Relaxed structures from a DFT study of La on Ge's site in GeSi3 (P-4m2)

They can include metastable forms and reference structures, such as a clean host or a free molecule. Learned potentials proposed many of the starting structures, and made any amorphous part.

A periodic cell (Ge11LaSi36, charge -1), relaxed in r2SCAN:
48
Lattice="-3.8855 -7.7711 -5.4926 3.8855 -7.7711 5.4926 -7.7711 3.8855 5.4926" pbc="T T T"
La -3.741 -7.78 -4.504
Si -5.901 -5.85 -2.754
Si -2.023 -11.684 -1.508
Si -5.822 -3.888 -1.466
Si -2.005 -3.835 -1.483
Si -5.843 -7.787 -1.422
Si -1.921 -7.746 -1.425
Ge -7.802 -3.869 -0.091
Ge -3.879 -7.777 -0.037
Ge -3.901 -3.901 -0.026
Si 0.014 -9.756 1.28
Si -3.88 -9.727 1.35
Si -7.751 -5.808 1.321
Si 0.011 -5.76 1.291
Si -7.757 -1.935 1.316
Si -3.894 -1.924 1.318
Si -3.877 -5.834 1.371
Si 0.028 -12.626 2.057
Si 0.061 -2.915 2.081
Si -5.823 -9.73 2.677
Si -1.916 -9.735 2.662
Si 1.907 -9.663 2.706
Si 1.913 -5.883 2.711
Si -5.827 -5.828 2.697
Si -1.915 -5.836 2.681
Si -5.821 -1.931 2.684
Si -9.588 -5.81 2.787
Si -2.008 -1.973 2.755
Si -9.6 -1.91 2.768
Si -5.933 -11.642 4.038
Si -5.844 -7.792 4.008
Si -1.949 -7.789 4.011
Si -5.825 -3.877 4.025
Si -5.837 0.034 3.999
Si 2.097 -7.777 4.12
Si -1.979 -3.92 4.065
Ge -7.814 -7.84 5.355
Ge -3.907 -7.757 5.423
Ge 0.03 -7.781 5.361
Ge -7.799 0.106 5.369
Ge -7.742 -3.869 5.455
Ge -3.914 -3.913 5.479
Ge -0.021 -3.897 5.455
Ge -3.933 -0.014 5.456
Si -0.019 -5.864 6.805
Si -3.915 -5.85 6.872
Si -3.913 -1.955 6.863
Si -1.933 -5.795 8.174

A periodic cell (Ge11LaSi36, charge +1), relaxed in r2SCAN:
48
Lattice="-3.8855 -7.7711 -5.4926 3.8855 -7.7711 5.4926 -7.7711 3.8855 5.4926" pbc="T T T"
La -3.836 -7.649 -4.532
Si -5.897 -5.765 -2.722
Si -1.963 -7.77 -1.457
Si -1.999 -11.725 -1.445
Si -5.789 -7.771 -1.437
Si -5.865 -3.841 -1.377
Si -1.949 -3.819 -1.407
Ge -3.866 -7.779 -0.021
Ge -7.849 -3.875 -0.04
Ge -3.887 -3.886 -0.017
Si -7.774 -5.842 1.328
Si -7.776 -1.92 1.336
Si -3.895 -1.934 1.334
Si 0.008 -9.784 1.363
Si -3.877 -9.718 1.368
Si 0.011 -5.864 1.358
Si -3.875 -5.827 1.363
Si -0.009 -2.618 1.703
Si 0.003 -12.701 1.874
Si -5.823 -9.75 2.683
Si -1.94 -9.72 2.711
Si -5.831 -5.833 2.68
Si -1.935 -5.832 2.708
Si -5.832 -1.954 2.689
Si -9.669 -5.887 2.753
Si -2.001 -1.988 2.754
Si -9.638 -1.859 2.779
Si -5.784 -7.79 3.981
Si -1.935 -7.775 4.043
Si -5.828 -3.9 4.03
Si -5.785 0.001 3.988
Si -5.94 -11.646 4.058
Si 2.075 -7.786 4.108
Si -1.973 -3.926 4.1
Ge -7.763 -7.779 5.287
Ge -7.739 -0.085 5.339
Ge -3.889 -7.759 5.432
Ge 0.041 -7.774 5.398
Ge -7.756 -3.918 5.45
Ge -3.887 -0.024 5.436
Ge -3.92 -3.906 5.481
Ge -0.019 -3.889 5.48
Si -0.018 -5.852 6.834
Si -3.893 -5.854 6.859
Si -3.895 -1.954 6.855
Si -5.818 -5.79 8.214
Si -1.945 -5.799 8.199
Si -5.832 -2.01 8.212

A periodic cell (Ge11LaSi36, charge +1, atomic moments summing to 0.9 μB), relaxed in r2SCAN:
48
Lattice="-3.8855 -7.7711 -5.4926 3.8855 -7.7711 5.4926 -7.7711 3.8855 5.4926" pbc="T T T"
La -3.795 -7.621 -4.465
Si -5.907 -5.802 -2.716
Si -1.954 -11.72 -1.427
Si -5.822 -7.774 -1.423
Si -1.942 -7.773 -1.423
Si -5.893 -3.86 -1.414
Si -2.011 -3.833 -1.43
Ge -3.881 -7.773 -0.024
Ge -7.896 -3.876 -0.035
Ge -3.932 -3.897 -0.005
Si 0.014 -9.77 1.333
Si -7.781 -5.842 1.332
Si 0.006 -5.836 1.318
Si -7.779 -1.919 1.329
Si -3.894 -1.934 1.334
Si -3.873 -9.725 1.352
Si -3.883 -5.834 1.374
Si 0.012 -2.672 1.842
Si 0.021 -12.608 2.063
Si -5.835 -9.723 2.649
Si -1.928 -9.727 2.687
Si -5.838 -5.835 2.687
Si -1.922 -5.832 2.691
Si -5.834 -1.951 2.684
Si -9.63 -5.873 2.799
Si -2.018 -1.977 2.769
Si -9.609 -1.898 2.806
Si -5.955 -11.657 3.971
Si -5.8 -7.797 3.987
Si -1.902 -7.782 4.016
Si 2.129 -7.77 4.032
Si -5.828 -3.895 4.02
Si -5.832 0.006 3.992
Si -1.965 -3.924 4.081
Ge -7.739 -7.842 5.367
Ge -3.867 -7.771 5.402
Ge 0.09 -7.784 5.396
Ge -7.783 -0.015 5.364
Ge -3.926 -0.013 5.429
Ge -7.744 -3.911 5.452
Ge -3.917 -3.914 5.466
Ge -0.003 -3.894 5.464
Si -3.902 -5.866 6.83
Si -0.001 -5.85 6.817
Si -3.901 -1.949 6.821
Si -5.821 -5.809 8.186
Si -1.953 -5.832 8.156
Si -5.827 -1.972 8.177

A periodic cell (Ge11LaSi36, atomic moments summing to 0.4 μB), relaxed in r2SCAN:
48
Lattice="-3.8855 -7.7711 -5.4926 3.8855 -7.7711 5.4926 -7.7711 3.8855 5.4926" pbc="T T T"
La -3.766 -7.766 -4.543
Si -5.911 -5.819 -2.731
Si -1.982 -11.706 -1.45
Si -5.818 -7.783 -1.422
Si -1.94 -7.753 -1.429
Si -5.846 -3.873 -1.42
Si -1.96 -3.827 -1.424
Ge -7.834 -3.869 -0.07
Ge -3.872 -7.778 -0.025
Ge -3.892 -3.896 -0.023
Si 0.007 -9.741 1.321
Si -7.761 -5.815 1.332
Si 0.01 -5.793 1.326
Si -7.77 -1.93 1.333
Si -3.9 -1.926 1.321
Si -3.882 -9.719 1.361
Si -3.886 -5.831 1.371
Si 0.007 -12.766 1.925
Si 0.021 -2.76 1.926
Si -5.817 -9.733 2.693
Si -1.931 -9.729 2.689
Si -5.833 -5.825 2.706
Si -1.931 -5.825 2.697
Si -5.826 -1.94 2.692
Si -9.616 -5.851 2.794
Si -2.025 -1.984 2.771
Si -9.621 -1.884 2.788
Si -5.926 -11.647 4.029
Si -5.806 -7.788 4.011
Si -1.936 -7.779 4.024
Si -5.827 -3.879 4.04
Si -5.79 0.021 3.997
Si 2.076 -7.783 4.098
Si -1.987 -3.922 4.096
Ge -7.772 -7.781 5.354
Ge -3.884 -7.761 5.436
Ge 0.044 -7.777 5.374
Ge -7.748 0.025 5.361
Ge -7.751 -3.878 5.466
Ge -3.921 -3.912 5.5
Ge -0.018 -3.889 5.466
Ge -3.901 -0.015 5.465
Si -0.018 -5.861 6.81
Si -3.902 -5.856 6.878
Si -3.898 -1.955 6.873
Si -5.847 -5.792 8.208
Si -1.926 -5.798 8.185
Si -5.844 -1.994 8.212

A periodic cell (Ge11LaSi36, charge +1), relaxed in r2SCAN:
48
Lattice="-3.8855 -7.7711 -5.4926 3.8855 -7.7711 5.4926 -7.7711 3.8855 5.4926" pbc="T T T"
Si -5.816 -5.804 -2.773
Si -1.915 -9.696 -2.652
Si -1.996 -5.749 -2.737
Si -1.961 -11.683 -1.379
Si -5.848 -7.706 -1.391
Si -1.955 -7.691 -1.412
Si -5.817 -3.863 -1.438
Si -1.991 -3.824 -1.394
Ge -0.042 -11.709 0.045
Ge -0.03 -7.789 0.009
Ge -3.887 -7.731 -0.025
La -10.935 -4.576 -0.036
Ge -3.908 -3.874 0.016
Ge -0.052 -3.934 0.006
Ge -7.713 -3.82 0.022
Si -0.01 -13.693 1.371
Si -3.909 -9.668 1.384
Si -0.031 -9.739 1.381
Si -0.03 -5.866 1.421
Si -7.811 -5.81 1.387
Si -3.923 -5.813 1.399
Si -7.838 -1.86 1.401
Si -3.95 -1.911 1.356
Si -0.104 -2.556 1.96
Si -1.964 -9.676 2.735
Si -5.889 -9.525 2.666
Si -1.985 -5.806 2.75
Si -5.881 -1.883 2.731
Si 1.886 -9.655 2.754
Si -5.865 -5.764 2.754
Si 1.897 -5.842 2.768
Si -2.123 -1.906 2.842
Si -5.128 -11.536 3.483
Si -1.947 -7.751 4.076
Si 2.047 -7.751 4.117
Si -5.887 -7.69 4.121
Si -2.019 -3.881 4.125
Si -5.874 -3.821 4.084
Si -5.852 0.059 4.098
Ge 0.045 -7.772 5.417
Ge -3.898 -7.725 5.466
Ge -3.955 -3.872 5.521
Ge -0.042 -3.873 5.502
Ge -3.911 0.025 5.491
Si 0.037 -5.86 6.836
Si -3.955 -5.811 6.893
Si -3.97 -1.915 6.879
Si -1.925 -5.843 8.119

A periodic cell (Ge11LaSi36, atomic moments summing to 0.4 μB), relaxed in r2SCAN:
48
Lattice="-3.8855 -7.7711 -5.4926 3.8855 -7.7711 5.4926 -7.7711 3.8855 5.4926" pbc="T T T"
Si -5.834 -5.815 -2.765
Si -1.967 -9.701 -2.659
Si -2.012 -5.751 -2.737
Si -1.962 -11.675 -1.383
Si -5.862 -7.718 -1.379
Si -1.973 -7.696 -1.414
Si -5.839 -3.87 -1.429
Si -1.99 -3.829 -1.393
La -10.834 -4.43 -0.206
Ge -0.05 -7.773 0.011
Ge -7.805 -7.749 0.02
Ge -3.898 -7.741 -0.009
Ge -3.916 -3.874 0.014
Ge -0.061 -3.889 0.01
Ge -0.049 -11.702 0.05
Ge -7.709 -3.845 0.056
Si -0.027 -13.687 1.371
Si -3.927 -9.689 1.403
Si -0.043 -9.725 1.382
Si -7.832 -5.817 1.422
Si -3.935 -5.815 1.4
Si -0.043 -5.835 1.409
Si -7.845 -1.881 1.419
Si -3.949 -1.917 1.376
Si -0.151 -2.318 1.805
Si -1.973 -9.682 2.74
Si -5.894 -9.605 2.72
Si -5.885 -1.908 2.745
Si 1.875 -9.667 2.755
Si -5.874 -5.795 2.77
Si -1.994 -5.812 2.755
Si 1.881 -5.834 2.759
Si -2.135 -1.937 2.877
Si -4.805 -11.599 3.311
Si -1.937 -7.76 4.078
Si 2.039 -7.753 4.099
Si -5.886 -7.729 4.125
Si -2.036 -3.902 4.147
Si -5.883 -3.848 4.097
Si -5.858 0.036 4.104
Ge 0.056 -7.784 5.424
Ge -3.895 -7.751 5.472
Ge -3.963 -3.894 5.541
Ge -0.043 -3.871 5.494
Si 0.024 -5.857 6.834
Si -3.957 -5.839 6.908
Si -3.964 -1.927 6.899
Si -1.923 -5.885 8.129

A periodic cell (Ge11LaSi36, atomic moments summing to 0.4 μB), relaxed in r2SCAN:
48
Lattice="-3.8855 -7.7711 -5.4926 3.8855 -7.7711 5.4926 -7.7711 3.8855 5.4926" pbc="T T T"
La -4.155 -7.429 -4.566
Si -5.91 -5.723 -2.623
Si -1.986 -11.721 -1.45
Si -5.808 -7.763 -1.404
Si -1.97 -7.793 -1.432
Si -2.004 -3.845 -1.43
Si -5.892 -3.799 -1.308
Ge -3.875 -11.651 0.003
Ge -3.875 -7.773 0.013
Ge -7.877 -3.862 0.003
Ge -3.899 -3.875 0.032
Si -0.019 -9.839 1.344
Si -0.027 -5.883 1.314
Si -3.885 -9.719 1.399
Si -7.774 -5.826 1.367
Si -3.883 -5.825 1.403
Si -7.783 -1.925 1.378
Si -3.877 -1.915 1.377
Si 0.013 -2.44 1.613
Si 0.008 -12.481 2.12
Si -5.828 -9.757 2.728
Si -1.938 -9.712 2.735
Si -5.837 -5.83 2.719
Si -1.93 -5.813 2.724
Si -5.828 -1.936 2.713
Si -9.679 -5.879 2.765
Si -1.973 -1.981 2.781
Si -9.667 -1.919 2.784
Si -5.794 -7.795 4.014
Si 2.047 -7.769 3.983
Si -5.827 0.008 4.033
Si -1.917 -7.757 4.059
Si -5.831 -3.887 4.05
Si -1.955 -3.91 4.121
Si -6.013 -11.634 4.157
Ge -7.773 -7.898 5.336
Ge 0.063 -7.754 5.429
Ge -7.798 -0.088 5.373
Ge -3.878 -7.77 5.456
Ge -7.776 -3.957 5.452
Ge -3.914 -3.902 5.495
Ge -3.909 -0.004 5.466
Si -3.889 -5.852 6.875
Si -0.009 -5.821 6.889
Si -3.886 -1.944 6.865
Si -5.873 -1.963 8.15
Si -5.852 -5.825 8.18
Si -1.964 -5.784 8.258

A periodic cell (Ge11LaSi36, charge -1), relaxed in r2SCAN:
48
Lattice="-3.8855 -7.7711 -5.4926 3.8855 -7.7711 5.4926 -7.7711 3.8855 5.4926" pbc="T T T"
La -4.311 -7.179 -4.861
Si -5.876 -5.769 -2.636
Si -1.921 -11.802 -1.453
Si -1.9 -7.861 -1.462
Si -1.966 -3.907 -1.477
Si -5.766 -7.815 -1.447
Si -5.846 -3.844 -1.336
Ge -3.822 -7.8 -0.033
Ge -7.834 -3.907 -0.017
Ge -3.852 -3.909 0.01
Si 0.005 -9.811 1.265
Si 0.01 -5.844 1.267
Si -3.841 -9.739 1.363
Si -7.751 -5.875 1.362
Si -3.839 -5.862 1.382
Si 0.134 -2.095 1.371
Si -7.742 -1.971 1.357
Si -3.804 -1.954 1.366
Si 0.06 -12.445 2.214
Si -5.787 -9.8 2.692
Si -1.887 -9.752 2.7
Si -5.796 -5.874 2.69
Si -1.876 -5.854 2.696
Si -9.634 -2.003 2.748
Si -5.774 -1.961 2.683
Si -1.842 -2.006 2.704
Si -9.655 -5.965 2.761
Si 1.999 -7.883 3.798
Si -5.771 -7.838 3.99
Si -1.883 -7.8 4.031
Si -5.79 -3.917 4.007
Si -5.809 -0.027 4.025
Si -5.97 -11.676 4.133
Si -1.911 -3.927 4.054
Ge -7.727 -7.866 5.368
Ge -3.841 -7.814 5.424
Ge 0.1 -7.815 5.389
Ge -7.728 -3.926 5.426
Ge -3.864 -3.935 5.442
Ge -7.768 -0.032 5.401
Ge -3.862 -0.038 5.431
Ge 0.04 -3.918 5.463
Si -3.851 -5.883 6.831
Si -3.848 -1.981 6.826
Si 0.028 -5.864 6.855
Si -5.851 -5.934 8.074
Si -5.844 -2.011 8.098
Si -1.929 -5.824 8.234

A periodic cell (Ge11LaSi36, charge -1, atomic moments summing to 0.8 μB), relaxed in r2SCAN:
48
Lattice="-3.8855 -7.7711 -5.4926 3.8855 -7.7711 5.4926 -7.7711 3.8855 5.4926" pbc="T T T"
Si -5.887 -5.806 -2.607
Si -1.931 -11.765 -1.472
Si -1.905 -7.851 -1.458
Si -5.775 -7.821 -1.426
Si -1.894 -3.903 -1.417
Si -5.845 -3.859 -1.334
Ge -3.824 -7.794 -0.035
Ge -7.829 -3.912 -0.013
Ge -3.834 -3.89 -0.01
La -0.452 -14.811 0.462
Si 0.005 -9.831 1.29
Si 0.027 -5.852 1.305
Si -3.843 -9.734 1.354
Si -7.745 -5.877 1.362
Si -3.834 -5.847 1.359
Si -7.746 -1.968 1.357
Si -3.822 -1.969 1.391
Si 0.093 -1.99 1.353
Si 0.04 -12.568 2.09
Si -5.772 -9.816 2.7
Si -1.901 -9.762 2.706
Si -9.677 -5.931 2.725
Si -5.781 -5.866 2.678
Si -1.887 -5.845 2.699
Si -5.794 -1.969 2.71
Si -1.852 -1.992 2.711
Si -9.623 -1.976 2.773
Si 1.852 -7.948 3.794
Si -5.74 -7.829 3.959
Si -1.89 -7.801 4.018
Si -5.793 -3.929 4.029
Si -5.785 -0.026 4.041
Si -5.95 -11.697 4.125
Si -1.916 -3.919 4.057
Ge -7.707 -7.819 5.305
Ge -3.841 -7.822 5.416
Ge 0.058 -7.833 5.425
Ge -7.733 -3.927 5.45
Ge -3.859 -3.937 5.455
Ge 0.039 -3.915 5.46
Ge -3.847 -0.062 5.465
Ge -7.718 0.005 5.455
Si -3.825 -5.897 6.819
Si 0.038 -5.864 6.852
Si -3.849 -2 6.864
Si -5.818 -5.99 8.076
Si -1.907 -5.834 8.227
Si -5.828 -2.036 8.154

A periodic cell (Ge23LaSi72, charge +1), relaxed in r2SCAN:
96
Lattice="7.7711 0 -10.9852 3.8855 11.6566 -5.4926 7.7711 3.8855 10.9852" pbc="T T T"
La 11.669 11.734 -15.482
Si 9.733 11.662 -12.368
Si 13.573 11.659 -12.379
Si 9.702 7.73 -12.337
Ge 7.753 7.793 -10.96
Ge 11.655 7.768 -10.962
Ge 11.657 11.659 -10.954
Si 7.784 5.811 -9.59
Si 11.664 5.826 -9.569
Si 7.765 9.731 -9.566
Si 11.653 9.713 -9.562
Si 15.55 13.605 -9.567
Si 7.772 2.796 -9.11
Si 9.782 2.007 -8.172
Si 9.723 5.832 -8.234
Si 9.706 9.719 -8.233
Si 13.598 9.711 -8.229
Si 5.826 9.755 -8.237
Si 13.608 13.598 -8.228
Si 5.876 7.785 -6.945
Si 9.718 7.779 -6.891
Si 13.596 7.769 -6.888
Si 9.703 11.655 -6.88
Si 13.595 11.658 -6.887
Si 5.804 3.933 -6.83
Si 9.738 3.938 -6.826
Si 5.691 11.659 -6.848
Ge 7.769 3.889 -5.464
Ge 7.775 7.759 -5.495
Ge 11.657 7.771 -5.487
Ge 15.539 11.646 -5.489
Ge 7.716 11.657 -5.537
Ge 11.648 11.657 -5.495
Ge 11.686 3.902 -5.449
Si 3.88 1.925 -4.069
Si 7.772 1.951 -4.062
Si 3.887 5.797 -4.091
Si 7.777 5.837 -4.071
Si 11.671 5.848 -4.064
Si 7.772 9.721 -4.118
Si 11.645 9.722 -4.093
Si 15.537 9.708 -4.089
Si 11.651 13.6 -4.089
Si 15.52 13.61 -4.114
Si 3.865 9.012 -3.719
Si 13.589 9.717 -2.754
Si 5.822 1.93 -2.736
Si 5.828 5.816 -2.745
Si 9.721 5.823 -2.737
Si 13.607 5.788 -2.733
Si 5.876 9.663 -2.699
Si 9.701 9.707 -2.749
Si 13.593 13.593 -2.746
Si 17.411 13.561 -2.697
Si 1.995 3.865 -1.458
Si 5.829 3.878 -1.395
Si 9.714 3.886 -1.39
Si 13.723 3.883 -1.354
Si 5.838 7.726 -1.352
Si 9.708 7.769 -1.399
Si 13.55 7.761 -1.442
Si 9.711 11.653 -1.412
Si 13.595 11.657 -1.399
Ge 15.549 7.857 -0.162
Ge 3.887 3.891 0
Ge 7.772 3.881 0.002
Ge 11.699 3.882 -0.047
Ge 7.789 7.757 0.03
Ge 11.648 7.778 0.004
Ge 7.777 11.664 -0.006
Ge 11.649 11.66 -0.002
Si 3.893 1.938 1.384
Si 7.776 5.815 1.419
Si 11.649 5.821 1.379
Si 7.758 9.716 1.4
Si 11.653 9.723 1.402
Si 11.657 13.597 1.408
Si 5.823 1.941 2.749
Si 9.705 9.71 2.736
Si 13.602 9.701 2.735
Si 5.833 5.821 2.758
Si 9.725 5.823 2.752
Si 13.534 5.888 2.809
Si 9.72 13.626 2.757
Si 5.832 3.884 4.101
Si 9.713 3.882 4.086
Si 9.704 7.772 4.091
Si 9.676 11.664 4.059
Ge 11.664 11.524 5.36
Ge 7.777 3.881 5.498
Ge 11.646 3.882 5.488
Ge 11.624 7.736 5.523
Ge 7.766 7.762 5.493
Si 7.771 5.829 6.9
Si 9.714 5.776 8.236
Si 9.717 9.715 8.224

A periodic cell (Ge23LaSi72, atomic moments summing to 0.4 μB), relaxed in r2SCAN:
96
Lattice="7.7711 0 -10.9852 3.8855 11.6566 -5.4926 7.7711 3.8855 10.9852" pbc="T T T"
La 11.677 11.655 -15.477
Si 9.725 11.662 -12.389
Si 13.59 11.659 -12.374
Si 9.681 7.753 -12.349
Ge 11.648 7.774 -10.98
Ge 11.653 11.658 -10.97
Si 7.76 5.83 -9.597
Si 11.656 5.829 -9.58
Si 7.765 9.73 -9.587
Si 11.651 9.709 -9.573
Si 15.543 13.609 -9.581
Si 7.774 2.781 -9.071
Si 9.706 5.826 -8.25
Si 9.788 1.983 -8.18
Si 9.702 9.721 -8.241
Si 13.597 9.718 -8.237
Si 5.861 7.786 -6.95
Si 5.79 3.911 -6.854
Si 9.735 3.918 -6.856
Si 9.711 7.771 -6.907
Si 13.593 7.772 -6.899
Si 5.696 11.659 -6.875
Si 9.709 11.662 -6.898
Si 13.595 11.662 -6.896
Ge 7.722 11.659 -5.555
Ge 7.763 3.888 -5.492
Ge 11.674 3.912 -5.459
Ge 7.767 7.765 -5.502
Ge 11.65 7.771 -5.499
Ge 11.649 11.661 -5.497
Ge 15.54 11.652 -5.495
Si 3.881 1.925 -4.098
Si 7.767 1.952 -4.083
Si 3.871 5.829 -4.111
Si 7.769 5.829 -4.088
Si 11.671 5.849 -4.071
Si 7.778 9.727 -4.125
Si 11.646 9.716 -4.102
Si 15.532 9.708 -4.097
Si 11.648 13.604 -4.098
Si 15.521 13.613 -4.122
Si 3.884 8.875 -3.569
Si 5.818 1.944 -2.75
Si 5.817 5.84 -2.761
Si 9.705 9.713 -2.752
Si 13.588 9.721 -2.758
Si 17.477 9.733 -2.761
Si 13.592 13.6 -2.754
Si 9.713 1.947 -2.747
Si 9.714 5.832 -2.749
Si 13.604 5.804 -2.736
Si 5.901 9.678 -2.687
Si 17.408 13.568 -2.698
Si 1.978 3.876 -1.46
Si 5.823 3.895 -1.416
Si 9.707 3.891 -1.406
Si 13.715 3.889 -1.367
Si 5.846 7.744 -1.361
Si 9.707 7.77 -1.402
Si 13.57 7.766 -1.439
Si 9.712 11.659 -1.418
Si 13.595 11.66 -1.409
Ge 11.687 3.888 -0.058
Ge 15.549 7.852 -0.125
Ge 3.882 3.894 -0.009
Ge 7.763 3.889 -0.008
Ge 7.789 7.748 0.034
Ge 11.654 7.781 -0.004
Ge 7.784 11.662 -0.001
Ge 11.651 11.664 -0.01
Ge 15.512 11.672 0.028
Si 3.894 1.932 1.369
Si 7.779 5.809 1.421
Si 11.636 5.818 1.37
Si 7.763 9.71 1.4
Si 11.649 9.722 1.395
Si 11.653 13.598 1.4
Si 5.82 1.949 2.741
Si 5.827 5.827 2.749
Si 9.707 9.715 2.738
Si 13.592 9.701 2.734
Si 9.71 13.639 2.745
Si 13.601 13.64 2.736
Si 9.72 5.824 2.754
Si 13.524 5.871 2.793
Si 9.679 11.676 4.047
Si 5.824 3.888 4.093
Si 9.708 3.881 4.083
Si 9.706 7.773 4.088
Ge 11.658 11.586 5.367
Ge 7.768 3.886 5.492
Ge 11.648 3.883 5.477
Ge 7.763 7.766 5.487
Ge 11.622 7.755 5.523
Si 7.77 5.83 6.895
Si 9.719 5.791 8.228

A periodic cell (Ge23LaSi72, charge -1), relaxed in r2SCAN:
96
Lattice="7.7711 0 -10.9852 3.8855 11.6566 -5.4926 7.7711 3.8855 10.9852" pbc="T T T"
La 11.693 11.656 -15.443
Si 9.676 7.77 -12.367
Si 9.705 11.658 -12.374
Si 13.617 11.673 -12.357
Ge 11.643 7.779 -10.995
Ge 11.655 11.66 -10.976
Si 7.757 5.816 -9.612
Si 11.647 5.846 -9.58
Si 7.762 9.733 -9.578
Si 11.657 9.712 -9.577
Si 15.557 13.629 -9.57
Si 7.784 2.91 -8.919
Si 9.693 5.836 -8.26
Si 9.711 9.722 -8.25
Si 9.807 1.961 -8.189
Si 13.602 9.719 -8.241
Si 5.834 9.758 -8.246
Si 5.852 7.787 -6.953
Si 5.801 3.891 -6.88
Si 9.711 3.912 -6.896
Si 9.709 7.778 -6.903
Si 13.587 7.777 -6.895
Si 9.721 11.666 -6.909
Si 13.601 11.665 -6.894
Si 5.688 11.657 -6.847
Ge 7.742 11.665 -5.567
Ge 3.865 3.89 -5.461
Ge 7.765 3.886 -5.501
Ge 11.648 3.918 -5.471
Ge 7.763 7.769 -5.503
Ge 11.648 7.773 -5.49
Ge 11.653 11.665 -5.499
Ge 15.544 11.658 -5.492
Si 3.873 1.948 -4.088
Si 7.771 1.959 -4.086
Si 7.766 5.83 -4.089
Si 11.669 5.848 -4.064
Si 3.873 5.864 -4.117
Si 7.804 9.746 -4.132
Si 11.659 9.726 -4.092
Si 15.541 9.714 -4.089
Si 11.649 13.611 -4.094
Si 15.516 13.633 -4.123
Si 3.915 8.754 -3.41
Si 5.822 1.946 -2.759
Si 9.717 1.946 -2.751
Si 5.809 5.827 -2.772
Si 9.719 9.716 -2.751
Si 13.591 13.605 -2.753
Si 9.707 5.837 -2.75
Si 13.602 5.797 -2.723
Si 5.937 9.732 -2.705
Si 13.598 9.722 -2.746
Si 17.406 13.585 -2.709
Si 1.961 3.876 -1.458
Si 5.815 3.894 -1.414
Si 9.693 3.895 -1.411
Si 5.804 7.769 -1.427
Si 9.695 7.777 -1.396
Si 13.578 7.763 -1.43
Si 9.71 11.666 -1.412
Si 13.594 11.673 -1.399
Si 13.731 3.897 -1.327
Ge 11.672 3.892 -0.071
Ge 15.546 7.792 -0.1
Ge 3.871 3.901 -0.011
Ge 7.755 3.893 -0.009
Ge 7.749 7.751 0.007
Ge 11.649 7.781 -0.007
Ge 7.796 11.666 0.023
Ge 11.645 11.667 -0.005
Ge 15.51 11.675 0.031
Si 3.907 1.936 1.365
Si 7.77 5.825 1.418
Si 11.629 5.817 1.37
Si 7.775 9.704 1.405
Si 11.647 9.727 1.403
Si 11.65 13.608 1.41
Si 5.823 1.953 2.74
Si 5.821 5.827 2.748
Si 13.599 9.696 2.725
Si 9.709 5.825 2.752
Si 13.521 5.838 2.778
Si 9.708 9.717 2.753
Si 9.714 13.648 2.765
Si 5.813 3.894 4.1
Si 9.709 3.888 4.093
Si 9.714 7.773 4.099
Si 9.696 11.687 4.064
Ge 11.666 11.655 5.395
Ge 7.763 3.89 5.492
Ge 11.638 3.888 5.501
Ge 7.762 7.769 5.485
Si 7.764 5.837 6.902
Si 9.715 5.785 8.234
Si 9.722 9.732 8.219

A periodic cell (Ge11LaSi36, charge -1), relaxed in r2SCAN:
48
Lattice="-3.8855 -7.7711 -5.4926 3.8855 -7.7711 5.4926 -7.7711 3.8855 5.4926" pbc="T T T"
La -4.334 -7.202 -4.779
Si -1.924 -9.831 -2.71
Si -5.918 -5.747 -2.6
Si -1.962 -11.778 -1.428
Si -5.809 -7.797 -1.414
Si -1.944 -7.845 -1.437
Si -2.002 -3.891 -1.44
Si -5.892 -3.823 -1.298
Ge -3.862 -7.781 -0.004
Ge -7.884 -3.888 0.014
Ge -3.893 -3.889 0.039
Si -0.033 -9.822 1.314
Si -0.03 -5.858 1.299
Si -3.879 -9.721 1.39
Si -7.785 -5.855 1.39
Si -3.877 -5.843 1.41
Si 0.091 -2.126 1.416
Si -7.784 -1.953 1.39
Si -3.848 -1.932 1.394
Si 0.015 -12.435 2.225
Si -5.818 -9.783 2.727
Si -1.932 -9.734 2.738
Si -5.833 -5.853 2.72
Si -1.919 -5.837 2.728
Si -1.887 -1.993 2.734
Si -5.815 -1.942 2.717
Si -9.679 -1.981 2.778
Si 1.971 -7.851 3.861
Si -5.805 -7.818 4.017
Si -5.829 -3.901 4.043
Si -1.921 -7.781 4.067
Si -1.949 -3.908 4.088
Si -5.848 -0.008 4.057
Si -6.021 -11.649 4.169
Ge -7.765 -7.877 5.385
Ge 0.066 -7.788 5.424
Ge -7.808 -0.043 5.434
Ge -3.88 -7.797 5.458
Ge -7.772 -3.94 5.455
Ge -3.899 -3.918 5.477
Ge 0.003 -3.901 5.495
Ge -3.904 -0.023 5.466
Si -3.886 -5.865 6.866
Si -0.015 -5.842 6.894
Si -3.884 -1.965 6.864
Si -5.878 -5.904 8.121
Si -5.883 -1.996 8.135
Si -1.969 -5.799 8.272
